Relaxed structures: P2/c InNbO4(110) on Fm-3m GeTe(110)

2 cells of InNbO4(110) on 3 of GeTe(110), with [1-10] along [1-1-2]; the film is strained by +0.1% and −3.6% in the plane and +2.1% along its normal. The learned potential PET-MAD placed the film on the substrate, for up to three pairs of terminations. DFT then relaxed up to 6 Å on each side of the interface, with the rest of the substrate held and the rest of the film rigid, and the same atoms of each slab alone.

The interface (33 Ge, 20 In, 20 Nb, 80 O and 33 Te atoms), relaxed in r2SCAN+rVV10:
186
Lattice="4.2036 5.9447 0 -8.4071 5.9447 0 0 0 56" pbc="T T F"
Te 0.003 2.885 7.065
Te -4.201 8.83 7.065
Te 0.002 8.83 7.065
Ge 0.003 0.172 7.358
Ge -4.2 6.117 7.358
Ge 0.003 6.117 7.358
Ge -2.098 3.04 8.953
Ge 2.106 3.04 8.953
Ge -2.098 8.985 8.953
Te -6.303 5.878 9.195
Te -2.099 5.878 9.195
Te 2.104 5.878 9.195
Te 0 2.919 11.396
Te -4.204 8.864 11.396
Te 0 8.864 11.396
Ge 0.002 0.193 11.478
Ge -4.202 6.138 11.478
Ge 0.002 6.138 11.478
Ge -2.102 2.972 13.431
Ge 2.102 2.972 13.431
Te -6.305 5.945 13.431
Te -2.102 5.945 13.431
Te 2.102 5.945 13.431
Ge -2.102 8.917 13.431
Ge 0 0 15.533
Te -4.204 2.972 15.533
Te 0 2.972 15.533
Ge -4.204 5.945 15.533
Ge 0 5.945 15.533
Te -4.204 8.917 15.533
Ge -2.102 2.972 17.635
Ge 2.102 2.972 17.635
Te -6.305 5.945 17.635
Te -2.102 5.945 17.635
Te 2.102 5.945 17.635
Ge -2.102 8.917 17.635
Ge 0 0 19.737
Te -4.204 2.972 19.737
Te 0 2.972 19.737
Ge -4.204 5.945 19.737
Ge 0 5.945 19.737
Te -4.204 8.917 19.737
Ge -2.102 2.972 21.838
Ge 2.102 2.972 21.838
Te -6.305 5.945 21.838
Te -2.102 5.945 21.838
Te 2.102 5.945 21.838
Ge -2.102 8.917 21.838
Ge -0.016 0.201 23.802
Te -4.155 2.956 23.836
Te -0.024 2.938 23.902
Ge 0.046 6.138 23.892
Ge -4.336 6.168 23.899
Te -4.26 8.918 23.909
Ge -1.937 9.144 26.001
Te -2.076 5.883 26.115
Te 1.986 5.9 26.133
Te -6.213 5.973 26.073
Ge 1.883 3.064 26.197
Ge -2.035 2.994 26.336
Ge -0.073 6.351 27.848
Te -4.118 8.998 27.786
Ge -4.186 6.279 27.936
Te -4.251 3.048 28.052
Te -0.071 2.789 28.301
Ge 3.3 6.291 29.499
O 1.846 7.213 30.227
O -5.566 7.529 30.162
O -1.76 4.852 30.35
O -2.397 10.568 30.252
In -0.021 6.021 30.59
In -3.969 9.054 30.586
Nb -2.229 3.173 30.885
O 0.105 0.648 31.132
Nb -6.39 6.222 31.099
O -3.97 3.276 31.327
O 1.109 4.385 31.313
O -2.986 7.38 31.334
O -1.282 2.871 32.464
O -0.552 6.725 32.548
O -4.75 9.761 32.457
O -5.357 5.792 32.592
Nb 1.781 3.979 32.939
Nb -2.44 6.952 33.008
O -6.902 7.989 33.083
In -0.406 1.048 33.165
In -4.55 3.937 33.206
O -2.76 5.1 33.316
O 2.029 6 33.359
O -2.181 8.991 33.395
O 0.286 4.547 34.203
O -7.62 5.529 34.22
O -3.954 7.584 34.22
O -3.364 2.512 34.302
In -1.601 3.774 34.511
Nb 0.499 6.608 34.509
In -5.814 6.737 34.519
Nb -3.7 9.611 34.525
O -5.581 9.707 34.947
O -1.364 6.762 34.981
O -0.691 1.902 35.149
O -4.952 4.851 35.183
O 1.193 6.312 36.228
O -3.011 9.285 36.228
O -2.345 4.36 36.388
O -6.549 7.332 36.388
Nb -0.019 1.525 36.848
Nb -4.223 4.497 36.848
In 2.086 4.454 36.865
In -2.118 7.426 36.865
O 0.235 3.58 37.15
O 3.873 5.626 37.112
O -3.969 6.552 37.15
O -0.33 8.599 37.112
O -1.53 2.154 38.017
O -5.734 5.126 38.017
O -0.966 6.05 38.055
O -5.17 9.023 38.055
Nb -1.276 4.207 38.32
Nb -5.479 7.18 38.32
In 0.822 7.223 38.303
In -3.382 10.196 38.303
O -3.154 4.348 38.778
O -7.358 7.321 38.778
O 1.715 5.366 38.941
O -2.489 8.338 38.941
O -0.584 3.888 40.022
O -4.787 6.861 40.022
O 0.082 7.881 40.183
O -4.122 10.853 40.183
Nb 2.408 5.045 40.643
Nb -1.796 8.018 40.643
In 0.309 2.029 40.66
In -3.894 5.002 40.66
O -1.542 1.155 40.944
O 2.097 3.202 40.906
O -5.745 4.128 40.944
O -2.107 6.175 40.906
O 0.897 5.674 41.812
O -3.307 8.647 41.812
O -2.743 3.626 41.85
O -6.946 6.598 41.85
In -0.955 4.799 42.098
Nb 1.151 7.728 42.115
In -5.158 7.772 42.098
Nb -3.052 10.7 42.115
O -0.727 7.869 42.573
O -4.931 10.841 42.573
O -0.062 2.941 42.736
O -4.265 5.914 42.736
O 1.866 7.37 43.806
O -2.338 10.342 43.806
O -1.707 5.443 43.972
O -5.911 8.415 43.972
Nb 0.632 2.621 44.436
Nb -3.572 5.593 44.436
In 2.762 5.521 44.457
In -1.441 8.493 44.457
O 0.355 0.77 44.699
O -3.849 3.743 44.699
O 0.914 4.666 44.779
O -3.29 7.638 44.779
O -0.896 3.251 45.578
O -5.1 6.224 45.578
O -0.297 7.115 45.61
O -4.5 10.088 45.61
In -2.695 2.291 45.818
In -6.898 5.263 45.818
Nb -0.655 5.282 45.919
Nb -4.858 8.255 45.919
O 1.669 2.531 46.425
O -2.534 5.504 46.425
O 2.546 6.483 46.525
O -1.658 9.456 46.525
O -0.098 5.002 47.624
O -4.301 7.974 47.624
O -3.352 2.589 47.765
O -7.555 5.562 47.765
In 1.053 3.401 48.243
Nb 3.417 6.206 48.154
In -3.15 6.374 48.243
Nb -0.787 9.178 48.154
O -0.261 1.94 48.883
O 2.454 4.775 48.934
O -4.465 4.912 48.883
O -1.749 7.748 48.934

The strained slab of P2/c InNbO4(110) alone (20 In, 20 Nb and 80 O atoms), relaxed in r2SCAN+rVV10:
120
Lattice="4.2036 5.9447 0 -8.4071 5.9447 0 0 0 32" pbc="T T F"
O -1.322 4.45 6.529
O -5.526 7.423 6.529
O 1.402 7.29 6.589
O -2.802 10.263 6.589
In 0.069 5.839 7.228
In -4.135 8.811 7.228
Nb -2.281 3.023 7.32
Nb -6.484 5.995 7.32
O 0.282 0.688 7.712
O -3.922 3.661 7.712
O 1.228 4.246 7.853
O -2.976 7.218 7.853
O -1.415 2.751 8.95
O -5.619 5.723 8.95
O -0.543 6.708 9.06
O -4.746 9.681 9.06
Nb 1.778 3.955 9.562
Nb -2.426 6.928 9.562
In -0.376 0.998 9.658
In -4.579 3.97 9.658
O 1.423 2.121 9.864
O -2.781 5.093 9.864
O 2.024 5.987 9.899
O -2.18 8.959 9.899
O 0.216 4.564 10.708
O -3.988 7.536 10.708
O -3.436 2.519 10.791
O -7.639 5.492 10.79
In -1.639 3.711 11.018
Nb 0.497 6.61 11.04
In -5.843 6.683 11.018
Nb -3.707 9.583 11.04
O -1.371 6.757 11.503
O -5.575 9.73 11.503
O -0.743 1.862 11.678
O -4.947 4.835 11.678
O 1.184 6.293 12.746
O -3.02 9.265 12.746
O -2.354 4.34 12.907
O -6.558 7.313 12.907
Nb -0.028 1.505 13.367
In 2.077 4.434 13.384
Nb -4.232 4.477 13.367
In -2.127 7.406 13.384
O 3.864 5.607 13.63
O -0.339 8.579 13.63
O 0.226 3.56 13.668
O -3.978 6.532 13.668
O -1.539 2.134 14.536
O -5.743 5.107 14.536
O -0.975 6.03 14.574
O -5.179 9.003 14.574
Nb -1.285 4.188 14.839
Nb -5.489 7.16 14.839
In 0.813 7.204 14.822
In -3.391 10.176 14.822
O -3.163 4.329 15.297
O -7.367 7.301 15.297
O 1.706 5.346 15.46
O -2.498 8.318 15.46
O -0.593 3.869 16.541
O -4.796 6.841 16.541
O 0.073 7.861 16.702
O -4.131 10.833 16.702
In 0.3 2.01 17.178
In -3.903 4.982 17.178
Nb 2.399 5.025 17.162
Nb -1.805 7.998 17.162
O 2.087 3.182 17.425
O -2.116 6.155 17.425
O -1.551 1.136 17.463
O -5.754 4.108 17.463
O 0.888 5.655 18.33
O -3.316 8.627 18.33
O -2.752 3.606 18.369
O -6.955 6.579 18.369
In -0.964 4.779 18.616
Nb 1.142 7.708 18.634
In -5.168 7.752 18.616
Nb -3.062 10.681 18.634
O -0.736 7.849 19.092
O -4.94 10.822 19.092
O -0.071 2.922 19.255
O -4.274 5.894 19.255
O 1.857 7.35 20.324
O -2.347 10.322 20.324
O -1.717 5.423 20.491
O -5.92 8.396 20.491
Nb 0.622 2.601 20.955
In 2.753 5.501 20.976
Nb -3.581 5.574 20.955
In -1.45 8.473 20.976
O 0.346 0.751 21.218
O -3.858 3.723 21.218
O 0.905 4.646 21.298
O -3.299 7.618 21.298
O -0.906 3.232 22.097
O -5.109 6.204 22.097
O -0.306 7.096 22.129
O -4.509 10.068 22.129
In -2.704 2.271 22.337
In -6.907 5.243 22.337
Nb -0.664 5.263 22.437
Nb -4.867 8.235 22.437
O 1.66 2.511 22.944
O -2.543 5.484 22.944
O 2.537 6.463 23.044
O -1.667 9.436 23.044
O -0.107 4.982 24.143
O -4.31 7.955 24.143
O -3.361 2.57 24.284
O -7.564 5.542 24.284
Nb 3.408 6.186 24.673
Nb -0.796 9.159 24.673
In 1.044 3.381 24.761
In -3.159 6.354 24.761
O -0.271 1.92 25.402
O -4.474 4.893 25.402
O 2.445 4.756 25.453
O -1.758 7.728 25.453
